Relaxed structures: Pnnm FeSe2(010) on Fm-3m Cs2PbCl6(100)

6 cells of FeSe2(010) on 2 of Cs2PbCl6(100), with [001] along [011]; the film is strained by +2.7% and +2.5% in the plane and −0.7% along its normal. The learned potential PET-MAD placed the film on the substrate, for up to three pairs of terminations. DFT then relaxed up to 6 Å on each side of the interface, with the rest of the substrate held and the rest of the film rigid, and the same atoms of each slab alone.

The interface (48 Cl, 16 Cs, 48 Fe, 8 Pb and 96 Se atoms), relaxed in r2SCAN+rVV10:
216
Lattice="7.3373 0 0 0 14.6746 0 0 0 60.48" pbc="T T F"
Cl 3.666 3.662 7.889
Cl 3.666 10.999 7.889
Cs 3.661 7.329 8.193
Cs 3.661 14.667 8.193
Cl 1.885 1.861 10.469
Cl 5.452 1.857 10.467
Pb 3.671 3.663 10.452
Cl 1.885 5.463 10.467
Cl 5.454 5.464 10.464
Cl 1.885 9.199 10.469
Cl 5.452 9.195 10.467
Pb 3.671 11 10.452
Cl 1.885 12.8 10.467
Cl 5.454 12.801 10.464
Cl 3.673 3.666 12.993
Cl 3.673 11.004 12.993
Cs 0.005 3.665 13.06
Cs 3.672 7.333 13.127
Cs 0.005 11.002 13.06
Cs 3.672 14.67 13.127
Cl 7.335 7.334 13.163
Cl 7.335 14.671 13.163
Pb 0 0 15.706
Cl 1.799 1.799 15.706
Cl 5.538 1.799 15.706
Cl 1.799 5.538 15.706
Cl 5.538 5.538 15.706
Pb 0 7.337 15.706
Cl 1.799 9.136 15.706
Cl 5.538 9.136 15.706
Cl 1.799 12.876 15.706
Cl 5.538 12.876 15.706
Cl 0 0 18.25
Cs 3.669 0 18.3
Cs 0 3.669 18.3
Cl 0 7.337 18.25
Cs 3.669 7.337 18.3
Cs 0 11.006 18.3
Cl 3.669 3.669 18.35
Cl 3.669 11.006 18.35
Cl 1.87 1.87 20.895
Cl 5.468 1.87 20.895
Pb 3.669 3.669 20.895
Cl 1.87 5.468 20.895
Cl 5.468 5.468 20.895
Cl 1.87 9.207 20.895
Cl 5.468 9.207 20.895
Pb 3.669 11.006 20.895
Cl 1.87 12.805 20.895
Cl 5.468 12.805 20.895
Cl 3.664 11.033 23.438
Cs 7.332 11.058 23.437
Cs 0 3.684 23.524
Cl 3.668 3.657 23.454
Cs 3.658 7.309 23.462
Cl 7.333 7.275 23.478
Cs 3.664 0.036 23.59
Cl 0.003 0.136 23.558
Cl 1.806 9.144 25.922
Cl 5.486 9.128 25.897
Pb 7.324 7.381 26.014
Pb 7.337 0.032 26.091
Cl 1.784 5.584 26.128
Cl 5.543 5.57 26.121
Cl 1.828 12.873 26.138
Cl 5.466 12.915 26.129
Cl 5.542 1.87 26.436
Cl 1.823 1.835 26.459
Cs 7.274 10.887 28.119
Cs 7.335 3.96 28.501
Cl 7.304 7.553 28.655
Cl 7.254 13.683 29.864
Se 1.762 1.584 31.201
Se 5.416 1.585 31.199
Se 1.779 6.393 31.175
Se 5.399 6.396 31.17
Se 1.794 11.305 31.172
Se 5.382 11.304 31.169
Fe 7.256 12.644 31.924
Fe 3.591 2.796 32.026
Fe 7.256 2.788 32.029
Fe 3.588 7.677 31.998
Fe 7.257 7.671 31.952
Fe 3.587 12.587 32.024
Se 1.76 4.285 32.607
Se 5.417 4.285 32.605
Se 1.755 9.186 32.565
Se 5.42 9.187 32.564
Se 1.76 14.058 32.603
Se 5.414 14.059 32.603
Se 3.587 1.814 34.037
Se 7.255 1.809 34.041
Se 3.587 6.716 34.031
Se 7.255 6.723 34.012
Se 3.587 11.598 34.039
Se 7.255 11.612 34
Fe 1.755 0.434 34.752
Fe 5.418 0.434 34.752
Fe 1.751 5.339 34.759
Fe 5.422 5.339 34.758
Fe 1.745 10.228 34.751
Fe 5.428 10.229 34.751
Se 3.586 3.944 35.503
Se 7.255 3.945 35.501
Se 3.586 8.832 35.491
Se 7.255 8.835 35.487
Se 3.586 13.715 35.499
Se 7.255 13.702 35.486
Se 1.752 1.485 36.87
Se 5.421 1.485 36.87
Se 1.752 6.376 36.87
Se 5.421 6.376 36.87
Se 1.752 11.268 36.87
Se 5.421 11.268 36.87
Fe 3.586 2.884 37.607
Fe 7.254 2.884 37.607
Fe 3.586 7.776 37.607
Fe 7.254 7.776 37.607
Fe 3.586 12.668 37.607
Fe 7.254 12.668 37.607
Se 1.75 4.288 38.346
Se 5.419 4.288 38.346
Se 1.75 9.179 38.346
Se 5.419 9.179 38.346
Se 1.75 14.071 38.346
Se 5.419 14.071 38.346
Se 3.585 1.841 39.721
Se 7.253 1.841 39.721
Se 3.585 6.732 39.721
Se 7.253 6.732 39.721
Se 3.585 11.624 39.721
Se 7.253 11.624 39.721
Fe 1.752 0.44 40.461
Fe 5.42 0.44 40.461
Fe 1.752 5.332 40.461
Fe 5.42 5.332 40.461
Fe 1.752 10.223 40.461
Fe 5.42 10.223 40.461
Se 3.587 3.928 41.198
Se 7.255 3.928 41.198
Se 3.587 8.82 41.198
Se 7.255 8.82 41.198
Se 3.587 13.712 41.198
Se 7.255 13.712 41.198
Se 1.752 1.485 42.576
Se 5.421 1.485 42.576
Se 1.752 6.376 42.576
Se 5.421 6.376 42.576
Se 1.752 11.268 42.576
Se 5.421 11.268 42.576
Fe 3.586 2.884 43.313
Fe 7.254 2.884 43.313
Fe 3.586 7.776 43.313
Fe 7.254 7.776 43.313
Fe 3.586 12.668 43.313
Fe 7.254 12.668 43.313
Se 1.75 4.288 44.052
Se 5.419 4.288 44.052
Se 1.75 9.179 44.052
Se 5.419 9.179 44.052
Se 1.75 14.071 44.052
Se 5.419 14.071 44.052
Se 3.585 1.841 45.428
Se 7.253 1.841 45.428
Se 3.585 6.732 45.428
Se 7.253 6.732 45.428
Se 3.585 11.624 45.428
Se 7.253 11.624 45.428
Fe 1.752 0.44 46.167
Fe 5.42 0.44 46.167
Fe 1.752 5.332 46.167
Fe 5.42 5.332 46.167
Fe 1.752 10.223 46.167
Fe 5.42 10.223 46.167
Se 3.587 3.928 46.905
Se 7.255 3.928 46.905
Se 3.587 8.82 46.905
Se 7.255 8.82 46.905
Se 3.587 13.712 46.905
Se 7.255 13.712 46.905
Se 1.75 1.492 48.277
Se 5.419 1.492 48.277
Se 1.75 6.383 48.277
Se 5.419 6.383 48.277
Se 1.75 11.275 48.277
Se 5.419 11.275 48.277
Fe 3.583 2.887 49.012
Fe 7.252 2.887 49.012
Fe 3.583 7.779 49.012
Fe 7.252 7.779 49.012
Fe 3.583 12.671 49.012
Fe 7.252 12.671 49.012
Se 1.748 4.267 49.745
Se 5.417 4.267 49.745
Se 1.748 9.159 49.745
Se 5.417 9.159 49.745
Se 1.748 14.05 49.745
Se 5.417 14.05 49.745
Se 3.582 1.836 51.19
Se 7.25 1.836 51.19
Se 3.582 6.728 51.19
Se 7.25 6.728 51.19
Se 3.582 11.619 51.19
Se 7.25 11.619 51.19
Fe 1.75 0.342 51.749
Fe 5.418 0.342 51.749
Fe 1.75 5.233 51.749
Fe 5.418 5.233 51.749
Fe 1.75 10.125 51.749
Fe 5.418 10.125 51.749
Se 3.579 3.981 52.592
Se 7.248 3.981 52.592
Se 3.579 8.872 52.592
Se 7.248 8.872 52.592
Se 3.579 13.764 52.592
Se 7.248 13.764 52.592

The strained slab of Pnnm FeSe2(010) alone (48 Fe and 96 Se atoms), relaxed in r2SCAN+rVV10:
144
Lattice="7.3373 0 0 0 14.6746 0 0 0 34.56" pbc="T T F"
Se 1.744 1.577 6.569
Se 5.413 1.577 6.569
Se 1.744 6.469 6.569
Se 5.413 6.469 6.569
Se 1.744 11.361 6.569
Se 5.413 11.361 6.569
Fe 3.578 2.814 7.402
Fe 7.247 2.814 7.402
Fe 3.578 7.705 7.402
Fe 7.247 7.706 7.402
Fe 3.578 12.597 7.402
Fe 7.247 12.597 7.402
Se 1.744 4.296 7.981
Se 5.413 4.296 7.981
Se 1.744 9.187 7.981
Se 5.413 9.187 7.981
Se 1.744 14.079 7.981
Se 5.413 14.079 7.981
Se 3.579 1.837 9.424
Se 7.248 1.838 9.424
Se 3.579 6.729 9.424
Se 7.247 6.729 9.424
Se 3.579 11.621 9.424
Se 7.248 11.621 9.424
Fe 1.745 0.462 10.144
Fe 5.413 0.462 10.144
Fe 1.745 5.354 10.144
Fe 5.413 5.354 10.144
Fe 1.745 10.245 10.144
Fe 5.413 10.245 10.144
Se 3.579 3.959 10.89
Se 7.247 3.959 10.89
Se 3.579 8.85 10.89
Se 7.248 8.851 10.89
Se 3.579 13.742 10.89
Se 7.248 13.742 10.89
Se 1.746 1.504 12.264
Se 5.414 1.504 12.264
Se 1.746 6.395 12.264
Se 5.414 6.395 12.264
Se 1.746 11.287 12.264
Se 5.414 11.287 12.264
Fe 3.579 2.904 13.001
Fe 7.247 2.904 13.001
Fe 3.579 7.795 13.001
Fe 7.247 7.795 13.001
Fe 3.579 12.687 13.001
Fe 7.247 12.687 13.001
Se 1.743 4.307 13.74
Se 5.412 4.307 13.74
Se 1.743 9.198 13.74
Se 5.412 9.198 13.74
Se 1.743 14.09 13.74
Se 5.412 14.09 13.74
Se 3.578 1.86 15.115
Se 7.247 1.86 15.115
Se 3.578 6.752 15.115
Se 7.247 6.752 15.115
Se 3.578 11.643 15.115
Se 7.247 11.643 15.115
Fe 1.745 0.459 15.855
Fe 5.414 0.459 15.855
Fe 1.745 5.351 15.855
Fe 5.414 5.351 15.855
Fe 1.745 10.242 15.855
Fe 5.414 10.242 15.855
Se 3.58 3.948 16.592
Se 7.249 3.948 16.592
Se 3.58 8.839 16.592
Se 7.249 8.839 16.592
Se 3.58 13.731 16.592
Se 7.249 13.731 16.592
Se 1.746 1.504 17.97
Se 5.414 1.504 17.97
Se 1.746 6.395 17.97
Se 5.414 6.395 17.97
Se 1.746 11.287 17.97
Se 5.414 11.287 17.97
Fe 3.579 2.904 18.707
Fe 7.247 2.904 18.707
Fe 3.579 7.795 18.707
Fe 7.247 7.795 18.707
Fe 3.579 12.687 18.707
Fe 7.247 12.687 18.707
Se 1.743 4.307 19.446
Se 5.412 4.307 19.446
Se 1.743 9.198 19.446
Se 5.412 9.198 19.446
Se 1.743 14.09 19.446
Se 5.412 14.09 19.446
Se 3.578 1.86 20.822
Se 7.247 1.86 20.822
Se 3.578 6.752 20.822
Se 7.247 6.752 20.822
Se 3.578 11.643 20.822
Se 7.247 11.643 20.822
Fe 1.745 0.459 21.561
Fe 5.414 0.459 21.561
Fe 1.745 5.351 21.561
Fe 5.414 5.351 21.561
Fe 1.745 10.242 21.561
Fe 5.414 10.242 21.561
Se 3.58 3.948 22.299
Se 7.249 3.948 22.299
Se 3.58 8.839 22.299
Se 7.249 8.839 22.299
Se 3.58 13.731 22.299
Se 7.249 13.731 22.299
Se 1.744 1.511 23.671
Se 5.412 1.511 23.671
Se 1.744 6.403 23.671
Se 5.412 6.403 23.671
Se 1.744 11.294 23.671
Se 5.412 11.294 23.671
Fe 3.577 2.907 24.406
Fe 7.246 2.907 24.406
Fe 3.577 7.798 24.406
Fe 7.246 7.798 24.406
Fe 3.577 12.69 24.406
Fe 7.246 12.69 24.406
Se 1.741 4.287 25.139
Se 5.41 4.287 25.139
Se 1.741 9.178 25.139
Se 5.41 9.178 25.139
Se 1.741 14.07 25.139
Se 5.41 14.07 25.139
Se 3.575 1.855 26.584
Se 7.244 1.855 26.584
Se 3.575 6.747 26.584
Se 7.244 6.747 26.584
Se 3.575 11.638 26.584
Se 7.244 11.638 26.584
Fe 1.743 0.361 27.143
Fe 5.412 0.361 27.143
Fe 1.743 5.253 27.143
Fe 5.412 5.253 27.143
Fe 1.743 10.144 27.143
Fe 5.412 10.144 27.143
Se 3.573 4 27.986
Se 7.242 4 27.986
Se 3.573 8.891 27.986
Se 7.242 8.891 27.986
Se 3.573 13.783 27.986
Se 7.242 13.783 27.986
